Relaxed structures from a DFT study of CHCHCH adsorbed on Cu(111)

They can include metastable forms and reference structures, such as a clean host or a free molecule. Learned potentials proposed many of the starting structures, and made any amorphous part.

A slab (C3Cu64H3), relaxed in rev-vdW-DF2 with the first 32 atoms held:
70
Lattice="10.2041 0 0 -5.102 8.837 0 0 0 22.5" pbc="T T F"
Cu 1.276 0.736 6
Cu 3.826 0.736 6
Cu 6.378 0.736 6
Cu 8.929 0.736 6
Cu 0 2.946 6
Cu 2.551 2.946 6
Cu 5.102 2.946 6
Cu 7.653 2.946 6
Cu -1.276 5.155 6
Cu 1.275 5.155 6
Cu 3.826 5.155 6
Cu 6.378 5.155 6
Cu -2.551 7.364 6
Cu 0 7.364 6
Cu 2.551 7.364 6
Cu 5.102 7.364 6
Cu 0 0 8.083
Cu 2.551 0 8.083
Cu 5.102 0 8.083
Cu 7.653 0 8.083
Cu -1.276 2.209 8.083
Cu 1.275 2.209 8.083
Cu 3.826 2.209 8.083
Cu 6.378 2.209 8.083
Cu -2.551 4.418 8.083
Cu 0 4.418 8.083
Cu 2.551 4.418 8.083
Cu 5.102 4.418 8.083
Cu -3.827 6.628 8.083
Cu -1.276 6.628 8.083
Cu 1.276 6.628 8.083
Cu 3.826 6.628 8.083
Cu 2.523 1.488 10.138
Cu 5.077 1.491 10.14
Cu 7.634 1.486 10.142
Cu -2.588 5.909 10.132
Cu -0.025 5.904 10.146
Cu 2.538 5.909 10.131
Cu 5.075 5.901 10.134
Cu -1.308 8.111 10.145
Cu 1.256 8.11 10.149
Cu -0.024 1.49 10.193
Cu -1.285 3.69 10.168
Cu 1.233 3.694 10.167
Cu 3.778 3.689 10.163
Cu 6.373 3.687 10.161
Cu -3.86 8.139 10.173
Cu 3.799 8.136 10.171
Cu 3.823 0.738 12.181
Cu 6.311 0.736 12.18
Cu 5.066 2.962 12.188
Cu -1.334 5.237 12.187
Cu 1.261 5.234 12.185
Cu 3.794 5.167 12.204
Cu 6.332 5.166 12.206
Cu -2.589 7.372 12.206
Cu -0.036 7.384 12.22
Cu 2.513 7.369 12.206
Cu 5.064 7.358 12.198
Cu 1.3 0.705 12.277
Cu 8.838 0.703 12.268
Cu 2.49 2.969 12.25
Cu 7.639 2.967 12.264
Cu -0.04 3.116 12.309
C 1.245 2.025 13.742
C 8.922 1.989 13.746
C -0.021 2.291 14.331
H 2.084 2.308 14.401
H 8.079 2.257 14.406
H -0.026 2.811 15.303

A slab (C3Cu64H3), relaxed in rev-vdW-DF2 with the first 32 atoms held:
70
Lattice="10.2041 0 0 -5.102 8.837 0 0 0 22.5" pbc="T T F"
Cu 1.276 0.736 6
Cu 3.826 0.736 6
Cu 6.378 0.736 6
Cu 8.929 0.736 6
Cu 0 2.946 6
Cu 2.551 2.946 6
Cu 5.102 2.946 6
Cu 7.653 2.946 6
Cu -1.276 5.155 6
Cu 1.275 5.155 6
Cu 3.826 5.155 6
Cu 6.378 5.155 6
Cu -2.551 7.364 6
Cu 0 7.364 6
Cu 2.551 7.364 6
Cu 5.102 7.364 6
Cu 0 0 8.083
Cu 2.551 0 8.083
Cu 5.102 0 8.083
Cu 7.653 0 8.083
Cu -1.276 2.209 8.083
Cu 1.275 2.209 8.083
Cu 3.826 2.209 8.083
Cu 6.378 2.209 8.083
Cu -2.551 4.418 8.083
Cu 0 4.418 8.083
Cu 2.551 4.418 8.083
Cu 5.102 4.418 8.083
Cu -3.827 6.628 8.083
Cu -1.276 6.628 8.083
Cu 1.276 6.628 8.083
Cu 3.826 6.628 8.083
Cu -0.027 1.494 10.134
Cu 2.524 1.489 10.128
Cu -1.304 3.697 10.149
Cu 1.239 3.711 10.144
Cu 6.351 3.696 10.147
Cu -2.579 5.907 10.15
Cu -3.849 8.116 10.13
Cu -1.288 8.1 10.149
Cu 5.087 1.47 10.155
Cu 7.616 1.482 10.16
Cu 3.789 3.714 10.156
Cu -0.02 5.909 10.195
Cu 2.512 5.923 10.162
Cu 5.062 5.899 10.163
Cu 1.258 8.097 10.168
Cu 3.793 8.115 10.168
Cu 1.233 0.756 12.201
Cu 3.751 0.777 12.182
Cu 8.926 0.804 12.196
Cu 2.507 2.925 12.176
Cu -0.055 2.961 12.198
Cu 5.06 2.964 12.188
Cu 7.6 2.966 12.213
Cu -1.337 5.162 12.21
Cu 6.33 5.162 12.214
Cu -2.598 7.375 12.201
Cu 5.124 7.398 12.194
Cu 6.355 0.737 12.262
Cu 1.226 5.094 12.28
Cu 3.767 5.205 12.259
Cu -0.109 7.416 12.288
Cu 2.631 7.455 12.31
C 2.29 5.81 13.76
C 1.057 8.015 13.76
C 1.92 7.052 14.347
H 5.984 0.049 14.415
H 2.945 5.212 14.417
H 2.368 7.303 15.322
